Relaxed structures: Pnnm FeP2(001) on Pnma LaRhO3(110)

2 cells of FeP2(001) on 1 of LaRhO3(110), with [010] along [001]; the film is strained by −1.0% and −1.9% in the plane and +1.1% along its normal. The learned potential PET-MAD placed the film on the substrate, for up to three pairs of terminations. DFT then relaxed up to 6 Å on each side of the interface, with the rest of the substrate held and the rest of the film rigid, and the same atoms of each slab alone.

The interface (34 Fe, 20 La, 60 O, 68 P and 20 Rh atoms), relaxed in r2SCAN+rVV10:
202
Lattice="5.5137 0 0 0 9.7387 0 0 0 60.48" pbc="T T F"
O 1.539 5.68 7.634
Rh 0.21 6.913 7.63
O 0.368 8.795 7.799
La 5.509 3.323 8.019
O 4.051 1.091 8.239
O 1.341 1.518 8.226
O 3.324 3.775 8.279
La 2.811 8.91 8.417
O 4.046 6.736 8.519
Rh 2.7 5.397 9.231
Rh 0.072 0.422 9.256
O 1.062 4.32 9.912
La 2.741 2.343 10.108
O 2.105 7.171 10.211
O 1.748 0.129 10.44
O 5.099 2.085 10.426
O 4.41 8.938 10.468
La 5.365 6.788 10.699
O 3.853 4.762 10.875
Rh 0.015 3.713 11.581
Rh 2.739 8.556 11.582
O 1.68 2.713 12.271
La 0.083 0.633 12.452
O 0.537 5.375 12.628
O 3.834 7.25 12.734
O 1.078 8.216 12.733
O 3.294 0.352 12.839
La 2.84 5.094 13.014
O 4.436 3.012 13.193
Rh 2.757 2.023 13.891
Rh 0 6.893 13.891
O 1.078 1.034 14.589
La 2.674 8.691 14.767
O 2.22 3.695 14.942
O 4.436 5.569 15.049
O 1.679 6.535 15.048
O 4.977 8.41 15.154
La 5.431 3.414 15.329
O 3.834 1.332 15.508
Rh 0 0.343 16.206
Rh 2.757 5.212 16.206
O 1.679 9.093 16.904
La 0.083 7.011 17.082
O 0.537 2.014 17.257
O 3.834 3.889 17.364
O 1.078 4.855 17.362
O 3.294 6.73 17.469
La 2.84 1.734 17.644
O 4.436 9.39 17.823
Rh 0 3.532 18.52
Rh 2.757 8.401 18.52
O 1.078 7.412 19.219
La 2.674 5.33 19.397
O 2.22 0.334 19.572
O 4.436 2.209 19.679
O 1.679 3.175 19.677
O 4.977 5.05 19.784
La 5.431 0.053 19.959
O 3.834 7.71 20.137
Rh 2.757 1.852 20.835
Rh 0 6.721 20.835
O 1.679 5.732 21.533
La 0.083 3.65 21.712
O 0.537 8.392 21.887
O 3.834 0.529 21.994
O 1.078 1.495 21.992
O 3.294 3.369 22.099
La 2.84 8.112 22.274
O 4.436 6.03 22.452
Rh 0 0.172 23.15
Rh 2.757 5.041 23.15
O 1.078 4.052 23.848
La 2.674 1.97 24.027
O 2.22 6.712 24.202
O 4.436 8.587 24.308
O 1.679 9.553 24.307
O 4.968 1.703 24.372
La 5.432 6.433 24.615
O 3.846 4.422 24.753
Rh 5.481 3.371 25.398
Rh 2.761 8.227 25.47
O 1.535 2.292 26.202
La 0.078 0.198 26.296
O 0.518 4.978 26.613
O 3.848 6.947 26.66
O 1.128 7.855 26.709
O 3.291 9.731 26.71
O 4.171 2.708 26.805
La 2.836 4.847 26.887
Rh 2.692 1.62 27.79
Rh 0.001 6.525 27.943
O 1.128 0.616 28.45
La 0.043 3.02 28.559
O 4.34 5.08 28.697
La 2.55 8.454 28.672
O 2.222 2.97 29.216
O 1.571 6.22 29.226
O 4.974 8.017 29.244
O 3.896 0.895 29.335
Rh 3.402 4.233 30.358
P 5.189 7.767 30.869
P 3.698 1.185 30.969
Fe 1.627 6.733 31.048
Fe 1.75 2.273 31.088
P 5.119 2.93 31.334
P 3.728 6.173 31.332
P 0.951 0.509 32.212
P 2.349 8.486 32.297
Fe 4.412 9.324 32.343
P 2.392 3.708 32.541
Fe 4.434 4.541 32.633
P 0.924 5.357 32.566
P 3.679 1.171 33.795
Fe 1.664 2.029 33.819
Fe 1.66 6.98 33.841
P 5.156 7.812 33.817
P 5.134 2.848 33.886
P 3.7 6.159 33.922
P 0.942 0.464 35.176
P 2.386 3.643 35.212
Fe 4.421 4.492 35.227
P 0.946 5.342 35.217
P 2.385 8.549 35.198
Fe 4.421 9.373 35.182
P 3.702 1.23 36.568
Fe 1.663 2.063 36.569
P 5.141 2.9 36.566
P 3.702 6.099 36.568
Fe 1.663 6.933 36.569
P 5.141 7.769 36.566
P 0.942 0.469 37.939
P 2.381 3.662 37.939
Fe 4.421 4.501 37.938
P 0.942 5.338 37.939
P 2.381 8.531 37.939
Fe 4.421 9.37 37.938
P 3.702 1.23 39.309
Fe 1.663 2.063 39.31
P 5.141 2.9 39.308
P 3.702 6.099 39.309
Fe 1.663 6.933 39.31
P 5.141 7.769 39.308
P 0.942 0.469 40.68
P 2.381 3.662 40.681
Fe 4.421 4.501 40.679
P 0.942 5.338 40.68
P 2.381 8.531 40.681
Fe 4.421 9.37 40.679
P 5.141 2.9 42.049
P 5.141 7.769 42.049
P 3.702 1.23 42.05
Fe 1.663 2.063 42.051
P 3.702 6.099 42.05
Fe 1.663 6.933 42.051
P 0.942 0.469 43.421
P 2.381 3.662 43.422
Fe 4.421 4.501 43.42
P 0.942 5.338 43.421
P 2.381 8.531 43.422
Fe 4.421 9.37 43.42
P 3.702 1.23 44.791
Fe 1.663 2.063 44.792
P 5.141 2.9 44.79
P 3.702 6.099 44.791
Fe 1.663 6.933 44.792
P 5.141 7.769 44.79
P 0.942 0.469 46.162
P 2.381 3.662 46.163
Fe 4.421 4.501 46.161
P 0.942 5.338 46.162
P 2.381 8.531 46.163
Fe 4.421 9.37 46.161
P 3.702 1.23 47.533
Fe 1.663 2.063 47.533
P 5.141 2.9 47.531
P 3.702 6.099 47.533
Fe 1.663 6.933 47.533
P 5.141 7.769 47.531
P 0.944 0.468 48.892
P 2.383 3.662 48.893
Fe 4.421 4.501 48.884
P 0.944 5.337 48.892
P 2.383 8.531 48.893
Fe 4.421 9.37 48.884
Fe 1.665 2.065 50.222
P 5.149 2.903 50.247
Fe 1.665 6.934 50.222
P 5.149 7.772 50.247
P 3.696 1.227 50.25
P 3.696 6.096 50.25
Fe 4.422 4.501 51.627
Fe 4.422 9.37 51.627
P 0.942 0.47 51.66
P 2.389 3.661 51.662
P 0.942 5.339 51.66
P 2.389 8.53 51.662
P 3.656 1.262 52.9
Fe 1.666 2.065 52.867
P 5.19 2.868 52.897
P 3.656 6.131 52.9
Fe 1.666 6.935 52.867
P 5.19 7.737 52.897

The strained slab of Pnnm FeP2(001) alone (34 Fe and 68 P atoms), relaxed in r2SCAN+rVV10:
102
Lattice="5.5137 0 0 0 9.7387 0 0 0 35.84" pbc="T T F"
P 3.714 1.296 7.011
Fe 1.717 2.094 7.048
P 5.233 2.892 7.011
P 3.714 6.166 7.011
Fe 1.717 6.964 7.048
P 5.233 7.761 7.011
P 0.991 0.512 8.314
P 2.443 3.676 8.315
Fe 4.474 4.529 8.327
P 0.991 5.382 8.314
P 2.443 8.545 8.315
Fe 4.474 9.398 8.327
P 3.752 1.254 9.705
Fe 1.717 2.094 9.725
P 5.196 2.934 9.705
P 3.752 6.123 9.705
Fe 1.717 6.963 9.725
P 5.196 7.803 9.705
P 0.994 0.497 11.075
P 2.44 3.69 11.075
Fe 4.474 4.528 11.072
P 0.993 5.366 11.075
P 2.44 8.56 11.075
Fe 4.474 9.398 11.072
P 3.755 1.26 12.437
Fe 1.716 2.093 12.438
P 5.194 2.929 12.435
P 3.755 6.129 12.437
Fe 1.716 6.963 12.438
P 5.194 7.799 12.435
P 0.995 0.498 13.808
P 2.434 3.691 13.808
Fe 4.474 4.53 13.807
P 0.995 5.368 13.808
P 2.434 8.561 13.808
Fe 4.474 9.4 13.807
P 3.755 1.26 15.178
Fe 1.716 2.093 15.179
P 5.194 2.929 15.177
P 3.755 6.129 15.178
Fe 1.716 6.963 15.179
P 5.194 7.799 15.177
P 0.995 0.498 16.549
P 2.434 3.691 16.55
Fe 4.474 4.53 16.548
P 0.995 5.368 16.549
P 2.434 8.561 16.55
Fe 4.474 9.4 16.548
P 3.755 1.26 17.919
Fe 1.716 2.093 17.92
P 5.194 2.929 17.918
P 3.755 6.129 17.919
Fe 1.716 6.963 17.92
P 5.194 7.799 17.918
P 0.995 0.498 19.29
P 2.434 3.691 19.291
Fe 4.474 4.53 19.289
P 0.995 5.368 19.29
P 2.434 8.561 19.291
Fe 4.474 9.4 19.289
P 3.755 1.26 20.66
Fe 1.716 2.093 20.661
P 5.194 2.929 20.659
P 3.755 6.129 20.66
Fe 1.716 6.963 20.661
P 5.194 7.799 20.659
P 0.995 0.498 22.031
P 2.434 3.691 22.032
Fe 4.474 4.53 22.03
P 0.995 5.368 22.031
P 2.434 8.561 22.032
Fe 4.474 9.4 22.03
P 3.755 1.26 23.401
Fe 1.716 2.093 23.402
P 5.194 2.929 23.4
P 3.755 6.129 23.401
Fe 1.716 6.963 23.402
P 5.194 7.799 23.4
P 0.997 0.497 24.761
P 2.436 3.691 24.762
Fe 4.474 4.531 24.753
P 0.997 5.367 24.761
P 2.436 8.561 24.762
Fe 4.474 9.4 24.753
P 3.749 1.257 26.119
Fe 1.718 2.094 26.091
P 5.202 2.932 26.116
P 3.749 6.126 26.119
Fe 1.718 6.964 26.091
P 5.202 7.802 26.116
P 0.995 0.5 27.529
P 2.442 3.69 27.531
Fe 4.475 4.531 27.496
P 0.995 5.369 27.529
P 2.442 8.56 27.531
Fe 4.475 9.4 27.496
Fe 1.719 2.095 28.736
Fe 1.719 6.964 28.736
P 3.709 1.292 28.768
P 5.243 2.898 28.765
P 3.709 6.161 28.768
P 5.243 7.767 28.765
